Relaxed structures: F-43m TiCoSb(100) on I4mm Pb2ZrTiO6(110) [perovskite (100)]

2 cells of TiCoSb(100) on 1 of Pb2ZrTiO6(110), with [001] along [1-11]; the film is strained by +0.4% and −2.7% in the plane and +0.8% along its normal. The learned potential PET-MAD placed the film on the substrate, for up to three pairs of terminations. DFT then relaxed up to 6 Å on each side of the interface, with the rest of the substrate held and the rest of the film rigid, and the same atoms of each slab alone.

The interface (16 Co, 30 O, 10 Pb, 16 Sb, 21 Ti and 5 Zr atoms), relaxed in r2SCAN+rVV10:
98
Lattice="5.7721 0 0 -0.1768 5.7694 0 0 0 56" pbc="T T F"
Pb 1.295 1.424 6.646
O 4.802 1.561 6.617
O 1.714 3.699 6.747
Pb 4.099 3.858 6.716
O -0.028 5.157 8.508
O 2.815 5.531 8.535
Zr 4.496 1.129 8.611
Ti 1.473 4.09 8.568
O 0.628 2.261 8.712
O 3.434 2.858 8.667
O 1.745 3.916 10.579
O 4.719 1.111 10.7
Pb 1.432 1.33 10.725
Pb 4.185 4.093 10.672
Ti 4.495 1.239 12.658
O 0.276 2.449 12.658
O 3.178 2.515 12.658
Zr 1.508 4.136 12.658
O 3.156 5.418 12.658
O 0.105 5.496 12.658
O 4.691 1.049 14.608
Pb 1.448 1.395 14.667
O 1.716 3.934 14.726
Pb 4.246 4.279 14.667
Zr 4.482 1.251 16.676
O 0.358 2.534 16.676
O 3.08 2.611 16.676
Ti 1.52 4.124 16.676
O 3.074 5.334 16.676
O 0.204 5.4 16.676
O 1.716 3.934 18.627
O 4.691 1.049 18.744
Pb 1.448 1.395 18.686
Pb 4.246 4.279 18.686
O 3.162 2.503 20.597
Ti 4.472 1.257 20.714
O 0.265 2.467 20.667
Zr 1.532 4.131 20.682
O 3.18 5.415 20.684
O 0.153 5.531 20.806
Pb 1.415 1.371 22.638
O 4.571 1.209 22.692
O 1.851 3.773 22.716
Pb 4.342 4.23 22.662
O 3.26 5.09 24.524
O 0.299 5.586 24.503
O 0.227 2.722 24.561
Ti 1.533 4.298 24.556
Zr 4.603 1.112 24.801
O 2.929 1.74 25.684
Co 0.921 2.798 26.327
Ti 2.605 1.341 27.542
Sb 5.469 1.146 27.745
Ti 5.38 4.059 27.651
Sb 2.519 4.22 27.668
Co 3.951 2.645 29.114
Co 0.988 5.514 29.165
Sb 2.563 1.209 30.613
Ti 5.451 1.204 30.631
Ti 2.46 4.089 30.608
Sb 5.347 4.084 30.63
Co 1.072 2.648 32.074
Co 3.87 5.533 32.074
Ti 2.559 1.206 33.556
Sb 5.446 1.207 33.571
Sb 2.471 4.092 33.571
Ti 5.357 4.09 33.556
Co 3.958 2.648 35.016
Co 0.984 5.533 35.016
Sb 2.56 1.207 36.513
Ti 5.445 1.206 36.498
Ti 2.471 4.09 36.498
Sb 5.357 4.092 36.513
Co 1.072 2.648 37.958
Co 3.87 5.533 37.958
Ti 2.559 1.206 39.441
Ti 5.357 4.09 39.441
Sb 5.446 1.207 39.455
Sb 2.471 4.092 39.455
Co 3.958 2.648 40.9
Co 0.984 5.533 40.9
Sb 2.56 1.207 42.397
Ti 5.445 1.206 42.382
Ti 2.471 4.09 42.382
Sb 5.357 4.092 42.397
Co 1.072 2.648 43.842
Co 3.87 5.533 43.842
Sb 5.443 1.205 45.301
Sb 2.471 4.093 45.302
Ti 2.557 1.208 45.357
Ti 5.357 4.09 45.358
Co 3.958 2.65 46.768
Co 0.983 5.536 46.767
Ti 5.324 1.085 48.122
Ti 2.587 4.217 48.125
Sb 2.414 1.349 48.399
Sb 5.495 3.958 48.396
Co 3.861 5.532 49.435

The strained slab of F-43m TiCoSb(100) alone (16 Co, 16 Sb and 16 Ti atoms), relaxed in r2SCAN+rVV10:
48
Lattice="5.7721 0 0 -0.1768 5.7694 0 0 0 36" pbc="T T F"
Co 1.147 2.668 6.544
Sb 5.377 1.085 7.612
Sb 2.682 4.258 7.612
Ti 2.502 1.355 7.804
Ti 5.557 3.99 7.805
Co 4.03 2.672 9.193
Co 1.055 5.556 9.193
Ti 5.525 1.237 10.608
Ti 2.536 4.106 10.608
Sb 2.636 1.225 10.693
Sb 5.425 4.118 10.693
Co 1.144 2.671 12.107
Co 3.942 5.556 12.107
Ti 2.631 1.229 13.589
Sb 5.518 1.23 13.604
Sb 2.543 4.115 13.604
Ti 5.428 4.114 13.589
Co 4.03 2.671 15.049
Co 1.056 5.556 15.049
Sb 2.631 1.23 16.546
Ti 5.517 1.229 16.531
Ti 2.542 4.114 16.531
Sb 5.429 4.115 16.546
Co 1.144 2.671 17.991
Co 3.942 5.556 17.991
Ti 2.631 1.229 19.473
Sb 5.518 1.23 19.488
Sb 2.543 4.115 19.488
Ti 5.428 4.114 19.473
Co 4.03 2.671 20.933
Co 1.056 5.556 20.933
Sb 2.631 1.23 22.43
Ti 5.517 1.229 22.415
Ti 2.542 4.114 22.415
Sb 5.429 4.115 22.43
Co 1.144 2.671 23.875
Co 3.942 5.556 23.875
Sb 5.514 1.228 25.333
Sb 2.543 4.116 25.334
Ti 2.629 1.231 25.39
Ti 5.429 4.113 25.39
Co 4.03 2.673 26.8
Co 1.055 5.559 26.799
Ti 5.396 1.108 28.154
Ti 2.659 4.24 28.158
Sb 2.485 1.372 28.431
Sb 5.567 3.981 28.429
Co 3.933 5.555 29.468

The interface (16 Co, 30 O, 10 Pb, 16 Sb, 21 Ti and 5 Zr atoms), relaxed in r2SCAN+rVV10:
98
Lattice="5.7721 0 0 -0.1768 5.7694 0 0 0 57.6" pbc="T T F"
O 0.216 2.483 7.288
O 3.113 5.479 7.296
O 3.178 2.519 7.375
Zr 1.514 4.131 7.371
O 0.097 5.491 7.353
Ti 4.5 1.241 7.472
Pb 4.305 4.229 9.14
Pb 1.519 1.359 9.164
O 4.66 1.079 9.267
O 1.671 3.965 9.319
Zr 4.483 1.246 11.348
O 0.354 2.541 11.337
O 3.076 2.59 11.299
Ti 1.515 4.126 11.339
O 3.079 5.32 11.333
O 0.221 5.396 11.323
Pb 1.448 1.395 13.323
O 1.716 3.934 13.264
Pb 4.246 4.279 13.323
O 4.691 1.049 13.382
Ti 4.495 1.239 15.332
O 0.276 2.449 15.332
O 3.178 2.515 15.332
Zr 1.508 4.136 15.332
O 3.156 5.418 15.332
O 0.105 5.496 15.332
O 4.691 1.049 17.283
Pb 1.448 1.395 17.342
Pb 4.246 4.279 17.342
O 1.716 3.934 17.4
Zr 4.482 1.251 19.351
O 0.358 2.534 19.351
O 3.08 2.611 19.351
Ti 1.52 4.124 19.351
O 3.074 5.334 19.351
O 0.204 5.4 19.351
Pb 1.484 1.404 21.292
O 1.673 3.932 21.299
O 4.723 1.016 21.42
Pb 4.354 4.331 21.362
O 0.448 2.291 23.312
Ti 4.514 1.314 23.398
O 3.345 2.709 23.368
Zr 1.577 4.102 23.371
O -0.065 5.23 23.394
O 3.02 5.585 23.44
O 4.818 1.085 25.254
Pb 4.376 4.527 25.262
Pb 1.336 1.423 25.428
O 1.577 3.861 25.433
Co 1.479 3.981 27.259
Sb 2.948 5.579 28.544
Sb -0.055 2.48 28.575
Ti 2.834 2.689 28.672
Ti 0.062 5.377 28.685
Co 1.548 1.148 30.099
Co 4.34 4.047 30.097
Ti 0.07 2.603 31.535
Ti 2.852 5.474 31.527
Sb 2.953 2.591 31.592
Sb -0.031 5.484 31.595
Co 4.436 1.154 33.017
Co 1.462 4.039 33.017
Sb 0.063 2.597 34.514
Ti 2.948 2.596 34.499
Ti -0.026 5.481 34.499
Sb 2.861 5.482 34.514
Co 1.55 1.154 35.959
Co 4.348 4.039 35.959
Ti 0.062 2.596 37.441
Ti 2.86 5.481 37.441
Sb 2.949 2.597 37.456
Sb -0.025 5.482 37.456
Co 4.436 1.154 38.901
Co 1.462 4.039 38.901
Sb 0.063 2.597 40.398
Ti 2.948 2.596 40.383
Ti -0.026 5.481 40.383
Sb 2.861 5.482 40.398
Co 1.55 1.154 41.843
Co 4.348 4.039 41.843
Ti 0.062 2.596 43.325
Sb 2.949 2.597 43.34
Sb -0.025 5.482 43.34
Ti 2.86 5.481 43.325
Co 4.436 1.154 44.785
Co 1.462 4.039 44.785
Sb 0.06 2.595 46.244
Sb 2.861 5.483 46.244
Ti 2.946 2.598 46.3
Ti -0.025 5.48 46.301
Co 1.549 1.157 47.71
Co 4.348 4.04 47.71
Ti -0.059 2.476 49.065
Ti 2.976 5.607 49.068
Sb 2.803 2.74 49.342
Sb 0.112 5.348 49.339
Co 4.427 1.153 50.378
